Relaxed point defects in PbSbO2I (Cmcm)

Each is one defect in a periodic cell, named by the atoms that it adds and removes. Nearby atoms may have rearranged, and its site needn't be the most stable one. Unless it was free, the lattice is the bulk crystal's, which may come from another functional.

Sb in place of one I atom (I11O24Pb12Sb13, charge +2), loosely relaxed in r2SCAN:
60
Lattice="0 0 -11.131 8.7035 -6.8801 -5.5655 -8.7035 -6.8801 -5.5655" pbc="T T T"
Pb -0.002 -12.195 -20.87
I 0.001 -10.41 -18.124
O -1.294 -7.07 -16.701
O 1.286 -7.048 -16.69
Pb 0.004 -12.142 -15.319
I -3.037 -10.253 -15.309
I 3.046 -10.263 -15.324
Sb 0.001 -8.039 -15.319
Sb -5.767 -7.645 -15.313
Sb 5.765 -7.636 -15.312
Pb -2.776 -5.578 -15.317
Pb 2.772 -5.563 -15.319
O -1.291 -7.062 -13.946
O 1.288 -7.077 -13.934
O -4.429 -6.793 -13.909
O 4.418 -6.753 -13.93
O 6.998 -6.653 -13.895
O -7.006 -6.641 -13.918
Pb -2.952 -8.389 -12.578
Pb 2.956 -8.384 -12.584
I 0.008 -10.413 -12.506
Sb 0.001 -6.173 -12.514
Sb -5.708 -5.815 -12.502
Sb 5.702 -5.804 -12.498
I 2.293 -3.471 -12.051
I -2.279 -3.463 -12.009
O -1.283 -7.166 -11.156
O 4.558 -6.977 -11.178
O 1.283 -7.156 -11.147
O -4.555 -6.954 -11.144
O -7.081 -6.698 -11.142
O 7.08 -6.669 -11.119
I -3.162 -10.242 -9.751
Sb -0.001 -8.124 -9.754
Sb -0.003 -3.449 -9.783
I 3.17 -10.227 -9.742
Sb -5.913 -7.777 -9.742
Sb 5.913 -7.775 -9.749
Pb -2.871 -5.815 -9.745
Pb 2.864 -5.808 -9.744
O -1.284 -7.154 -8.358
O -7.07 -6.651 -8.382
O 7.077 -6.692 -8.353
O 1.279 -7.162 -8.348
O -4.552 -6.983 -8.313
O 4.554 -6.94 -8.349
I -2.324 -3.469 -7.438
I 2.337 -3.475 -7.425
Sb -0.004 -6.164 -6.995
Sb -5.691 -5.805 -6.993
Sb 5.706 -5.802 -6.993
Pb -2.944 -8.387 -6.915
Pb 2.947 -8.375 -6.921
Pb -0.004 -1.053 -6.921
O -4.416 -6.767 -5.56
O 4.422 -6.777 -5.584
O -6.991 -6.654 -5.602
O 7.004 -6.634 -5.576
I -0.004 -3.246 -4.182
Pb 0.012 -1.028 -1.44

Sb in place of one I atom (I11O24Pb12Sb13, charge +4), loosely relaxed in r2SCAN:
60
Lattice="0 0 -11.131 8.7035 -6.8801 -5.5655 -8.7035 -6.8801 -5.5655" pbc="T T T"
Pb 0.002 -12.063 -20.795
I 0.002 -10.304 -18.074
O -1.286 -7.009 -16.712
O 4.548 -6.845 -16.654
O 1.28 -6.948 -16.639
O -4.553 -6.838 -16.649
Pb -0.001 -12.079 -15.355
Sb -0.002 -8.019 -15.384
I -3.033 -10.22 -15.301
I 3.038 -10.212 -15.285
Sb -5.914 -7.716 -15.297
Sb 5.917 -7.719 -15.305
Pb -2.947 -5.61 -15.308
Pb 2.95 -5.609 -15.308
O -1.28 -7.074 -13.938
O 1.305 -7.147 -13.858
O -4.596 -6.919 -13.882
O 4.604 -6.922 -13.891
O -7.147 -6.717 -13.906
O 7.155 -6.745 -13.898
I 0.002 -10.344 -12.519
Pb -3.11 -8.452 -12.48
Pb 3.112 -8.451 -12.497
Sb -0.003 -6.541 -12.495
Sb -5.81 -5.86 -12.5
Sb 5.819 -5.866 -12.504
I -2.921 -3.643 -12.476
I 2.907 -3.639 -12.456
Sb -0.01 -3.77 -12.224
O -1.305 -7.162 -11.127
O -4.564 -6.863 -11.067
O 4.572 -6.871 -11.074
O -7.128 -6.786 -11.134
O 7.14 -6.773 -11.131
O 1.273 -7.071 -11.047
I -3.044 -10.228 -9.689
I 3.037 -10.223 -9.671
Sb -5.875 -7.716 -9.69
Sb 5.879 -7.719 -9.696
Pb -2.955 -5.603 -9.655
Pb 2.956 -5.608 -9.653
Sb 0.002 -8.033 -9.611
O -1.276 -6.959 -8.356
O 1.283 -7.019 -8.279
O -4.517 -6.819 -8.306
O 4.521 -6.828 -8.313
O -7.058 -6.566 -8.34
O 7.058 -6.58 -8.337
Pb -2.92 -8.302 -6.928
Pb 2.916 -8.306 -6.92
Sb 0.001 -6.028 -6.932
Sb -5.701 -5.724 -6.919
Sb 5.695 -5.727 -6.923
I -2.672 -3.517 -6.932
I 2.674 -3.532 -6.928
Pb 0.005 -1.174 -6.942
O -7.089 -6.604 -5.569
O 7.086 -6.586 -5.565
I 0.005 -3.533 -3.865
Pb 0 -0.71 -1.414

Sb in place of one I atom (I11O24Pb12Sb13, charge -2), loosely relaxed in r2SCAN:
60
Lattice="0 0 -11.131 8.7035 -6.8801 -5.5655 -8.7035 -6.8801 -5.5655" pbc="T T T"
Pb 0.005 -12.43 -20.876
I -0.01 -10.404 -18.105
O -7.069 -6.96 -16.729
O -4.507 -6.884 -16.671
O 4.529 -6.938 -16.725
O 7.088 -6.91 -16.681
Pb -0.005 -12.466 -15.313
I -2.886 -10.171 -15.307
I 2.892 -10.179 -15.322
Sb -5.796 -7.885 -15.313
Sb 5.814 -7.886 -15.31
Sb 0.01 -7.813 -15.317
Pb -2.92 -5.522 -15.314
Pb 2.922 -5.519 -15.314
O -7.075 -6.917 -13.943
O -4.516 -6.927 -13.899
O 1.296 -6.871 -13.912
O 4.516 -6.891 -13.949
O 7.076 -6.947 -13.894
O -1.272 -6.847 -13.936
I -2.944 -3.507 -12.588
I 2.944 -3.519 -12.59
I -0.006 -10.404 -12.519
Pb -2.919 -8.227 -12.479
Pb 2.915 -8.244 -12.505
Sb -5.805 -5.949 -12.508
Sb 0.009 -5.885 -12.533
Sb 5.793 -5.948 -12.509
Pb 0.002 -1.622 -12.281
O -4.523 -6.895 -11.158
O 4.508 -6.94 -11.212
O -1.276 -6.85 -11.156
O -7.061 -6.865 -11.135
O 1.282 -6.839 -11.137
O 7.033 -6.818 -11.081
Sb -0.005 -7.79 -9.75
Pb -2.576 -5.167 -9.752
I -2.857 -10.242 -9.748
I 2.858 -10.247 -9.748
Sb -5.793 -7.81 -9.745
Sb 5.77 -7.81 -9.747
Pb 2.615 -5.206 -9.748
Sb 0.008 -3.358 -9.743
O 7.038 -6.869 -8.361
O -7.054 -6.806 -8.42
O -1.28 -6.825 -8.365
O -4.529 -6.957 -8.276
O 1.277 -6.859 -8.345
O 4.497 -6.873 -8.345
Pb 0.002 -1.618 -7.212
Pb -2.912 -8.233 -6.999
Pb 2.918 -8.232 -7.009
Sb -5.8 -5.958 -6.989
Sb 5.801 -5.951 -6.986
Sb 0.003 -5.885 -6.97
I -2.948 -3.528 -6.903
I 2.943 -3.509 -6.908
O -1.277 -6.874 -5.585
O 1.296 -6.845 -5.566
I 0.006 -3.458 -4.187

Sb in place of one I atom (I11O24Pb12Sb13, charge +3, atomic moments summing to 0.6 μB), loosely relaxed in r2SCAN:
60
Lattice="0 0 -11.131 8.7035 -6.8801 -5.5655 -8.7035 -6.8801 -5.5655" pbc="T T T"
Pb 0.001 -12.186 -20.842
I -0.003 -10.306 -18.07
O -1.285 -6.935 -16.707
O 1.278 -6.884 -16.649
Pb 0.001 -12.146 -15.362
I -2.98 -10.24 -15.32
I 2.984 -10.236 -15.309
Sb -0.004 -7.9 -15.343
Sb -5.851 -7.722 -15.303
Sb 5.854 -7.728 -15.309
Pb -2.894 -5.476 -15.332
Pb 2.898 -5.478 -15.332
O 1.293 -6.981 -13.85
O -4.549 -6.895 -13.877
O -1.273 -6.911 -13.915
O 4.553 -6.874 -13.905
O 7.112 -6.772 -13.917
O -7.103 -6.729 -13.942
I 0.004 -10.355 -12.528
Pb -3.061 -8.411 -12.507
Pb 3.059 -8.401 -12.514
Sb -0.002 -6.381 -12.457
Sb -5.803 -5.88 -12.512
Sb 5.816 -5.881 -12.517
I -2.791 -3.604 -12.417
I 2.751 -3.583 -12.403
Sb -0.036 -3.793 -11.329
O -7.117 -6.846 -11.169
O 7.135 -6.82 -11.151
O -1.293 -7.153 -11.134
O 1.284 -7.082 -11.073
O -4.558 -6.888 -11.082
O 4.571 -6.905 -11.112
I -3.057 -10.229 -9.679
I 3.064 -10.226 -9.668
Sb -5.869 -7.779 -9.721
Sb 5.877 -7.778 -9.728
Sb 0.006 -8.024 -9.634
Pb -2.979 -5.63 -9.644
Pb 2.979 -5.631 -9.649
O -1.276 -6.96 -8.352
O -7.064 -6.652 -8.386
O 7.068 -6.676 -8.366
O 1.282 -7.002 -8.291
O -4.528 -6.875 -8.298
O 4.535 -6.864 -8.322
Sb 0 -5.978 -6.957
I -2.767 -3.526 -7.012
I 2.76 -3.543 -7.018
Pb -2.915 -8.289 -6.9
Pb 2.914 -8.284 -6.895
Sb -5.743 -5.785 -6.938
Sb 5.745 -5.787 -6.94
Pb 0.003 -1.299 -6.882
O -7.073 -6.712 -5.597
O 7.073 -6.691 -5.576
O -4.519 -6.8 -5.519
O 4.516 -6.817 -5.539
I -0.003 -3.29 -4.108
Pb 0.007 -0.937 -1.532

Sb in place of one I atom (I11O24Pb12Sb13, charge +1, atomic moments summing to 0.5 μB), relaxed in r2SCAN:
60
Lattice="0 0 -11.131 8.7035 -6.8801 -5.5655 -8.7035 -6.8801 -5.5655" pbc="T T T"
Pb -0.004 -12.249 -20.879
I -0.022 -10.404 -18.095
O -1.331 -6.977 -16.666
O 1.243 -6.965 -16.729
I 2.991 -10.252 -15.368
Pb 0 -12.249 -15.311
I -2.987 -10.241 -15.257
Sb -0.001 -7.935 -15.315
Sb -5.806 -7.713 -15.333
Sb 5.807 -7.722 -15.293
Pb -2.831 -5.512 -15.34
Pb 2.83 -5.516 -15.287
O 1.324 -6.976 -13.961
O -7.066 -6.732 -13.953
O -1.246 -6.963 -13.898
O -4.501 -6.863 -13.898
O 4.453 -6.772 -13.946
O 7.022 -6.72 -13.875
Pb 2.961 -8.39 -12.584
I 0.02 -10.402 -12.527
Pb -2.895 -8.282 -12.545
Sb 0.059 -6.059 -12.503
Sb -5.772 -5.868 -12.523
Sb 5.721 -5.835 -12.496
I 2.773 -3.528 -12.483
I -2.39 -3.485 -12.105
O 1.313 -7.101 -11.172
O 4.535 -6.983 -11.191
O -7.096 -6.809 -11.181
O -1.25 -7.016 -11.12
O -4.537 -6.877 -11.111
O 7.063 -6.737 -11.086
I -3.047 -10.239 -9.797
Sb -5.86 -7.802 -9.758
Pb 2.863 -5.683 -9.842
I 3.048 -10.231 -9.707
Sb -0.001 -8.019 -9.749
Sb 5.865 -7.815 -9.737
Pb -2.864 -5.669 -9.666
Sb 0.046 -3.402 -9.716
O 1.251 -7.019 -8.377
O 4.544 -6.887 -8.384
O -7.064 -6.733 -8.408
O -1.312 -7.099 -8.328
O -4.533 -6.97 -8.305
O 7.104 -6.824 -8.312
I 2.361 -3.486 -7.42
Pb 2.901 -8.29 -6.953
Sb -0.061 -6.063 -6.995
Sb 5.781 -5.88 -6.973
Sb -5.724 -5.83 -6.998
I -2.78 -3.522 -7.012
Pb -0.064 -1.196 -6.962
Pb -2.96 -8.383 -6.909
O 4.506 -6.87 -5.596
O -7.025 -6.721 -5.622
O -4.456 -6.768 -5.55
O 7.075 -6.747 -5.543
I 0.005 -3.294 -4.19
Pb 0.068 -1.212 -1.395

Sb in place of one I atom (I11O24Pb12Sb13, charge -1, atomic moments summing to 0.5 μB), loosely relaxed in r2SCAN:
60
Lattice="0 0 -11.131 8.7035 -6.8801 -5.5655 -8.7035 -6.8801 -5.5655" pbc="T T T"
Pb 0.001 -12.361 -20.875
I -0.004 -10.395 -18.097
O -4.519 -6.86 -16.675
Pb -0.001 -12.401 -15.311
I -2.902 -10.187 -15.307
I 2.905 -10.195 -15.323
Sb -5.814 -7.847 -15.312
Sb 0.006 -7.811 -15.315
Sb 5.825 -7.848 -15.312
Pb -2.921 -5.509 -15.315
Pb 2.924 -5.504 -15.312
O 4.526 -6.862 -13.951
O -7.086 -6.869 -13.938
O -4.526 -6.9 -13.901
O 1.289 -6.866 -13.91
O 7.086 -6.9 -13.892
O -1.273 -6.841 -13.936
I -2.919 -3.51 -12.561
I 2.918 -3.526 -12.552
I -0.006 -10.399 -12.525
Pb 2.92 -8.261 -12.508
Pb -2.926 -8.25 -12.494
Sb -5.804 -5.937 -12.504
Sb 0.006 -5.916 -12.52
Sb 5.798 -5.943 -12.505
O 4.567 -6.986 -11.207
O -7.121 -6.898 -11.159
O -4.572 -6.929 -11.154
O -1.276 -6.897 -11.16
O 1.281 -6.88 -11.137
O 7.108 -6.862 -11.108
Sb 5.812 -7.856 -9.75
Pb -2.621 -5.241 -9.754
Sb 0.012 -3.484 -9.753
I -2.897 -10.252 -9.739
I 2.896 -10.243 -9.749
Sb -5.821 -7.852 -9.744
Sb -0.003 -7.847 -9.75
Pb 2.64 -5.267 -9.742
O -7.115 -6.852 -8.391
O -1.281 -6.873 -8.364
O 4.557 -6.92 -8.35
O -4.576 -6.993 -8.285
O 1.275 -6.903 -8.339
O 7.108 -6.903 -8.338
Pb -2.917 -8.257 -6.989
Pb 2.924 -8.252 -6.995
Sb -5.797 -5.946 -6.991
Sb 0 -5.915 -6.982
Sb 5.802 -5.941 -6.993
I 2.911 -3.51 -6.953
Pb 0.011 -1.418 -7.042
I -2.921 -3.528 -6.943
O -7.079 -6.906 -5.601
O -1.277 -6.87 -5.587
O 4.535 -6.909 -5.594
O 7.095 -6.867 -5.557
O 1.287 -6.839 -5.565
I 0.003 -3.372 -4.178
Pb -0.004 -1.423 -1.307

Sb in place of one Pb atom (I12O24Pb11Sb13, charge +1), relaxed in r2SCAN:
60
Lattice="0 0 -11.131 8.7035 -6.8801 -5.5655 -8.7035 -6.8801 -5.5655" pbc="T T T"
Sb -0.001 -12.718 -20.872
I 0.009 -10.42 -18.066
O 4.676 -6.97 -16.74
O -4.683 -6.909 -16.69
O -1.289 -6.913 -16.713
O 1.286 -6.877 -16.674
O -7.295 -6.851 -16.61
O 7.273 -6.82 -16.585
Pb 0 -12.327 -15.307
I -2.913 -10.268 -15.313
I 2.919 -10.256 -15.298
Sb -5.891 -7.864 -15.301
Sb -0.002 -7.858 -15.304
Sb 5.894 -7.872 -15.31
Pb -2.901 -5.524 -15.31
Pb 2.897 -5.529 -15.302
O 7.294 -6.854 -13.997
O -7.266 -6.819 -14.026
O -4.67 -6.963 -13.871
O -1.289 -6.876 -13.937
O 1.286 -6.911 -13.896
O 4.682 -6.919 -13.923
I -2.911 -3.568 -12.55
I -0.009 -10.424 -12.533
Pb -2.882 -8.307 -12.494
Pb 2.882 -8.301 -12.482
Sb -0.001 -5.951 -12.513
Sb -5.82 -5.915 -12.491
Sb 5.834 -5.911 -12.505
I 2.905 -3.566 -12.549
O -7.074 -6.945 -11.173
O -1.28 -6.94 -11.153
O 1.283 -6.9 -11.114
O 7.082 -6.906 -11.143
O -4.516 -6.822 -11.106
O 4.52 -6.847 -11.149
I -2.9 -10.195 -9.736
I 2.911 -10.208 -9.74
Sb 0.002 -7.893 -9.74
Sb -5.757 -7.843 -9.734
Sb 5.757 -7.836 -9.744
Pb -2.867 -5.481 -9.741
Pb 2.866 -5.473 -9.742
I 0.001 -3.376 -9.738
O -1.283 -6.905 -8.367
O 4.516 -6.816 -8.375
O -7.082 -6.914 -8.337
O 1.281 -6.938 -8.325
O 7.076 -6.939 -8.305
O -4.521 -6.847 -8.331
Pb -2.881 -8.299 -6.993
Pb 2.886 -8.308 -6.985
Sb 0 -5.955 -6.967
Sb -5.835 -5.91 -6.981
Sb 5.821 -5.914 -6.988
I -2.915 -3.563 -6.931
I 2.91 -3.57 -6.925
Pb -0.001 -1.475 -6.876
I -0.002 -3.423 -4.176
Pb -0.001 -1.475 -1.47
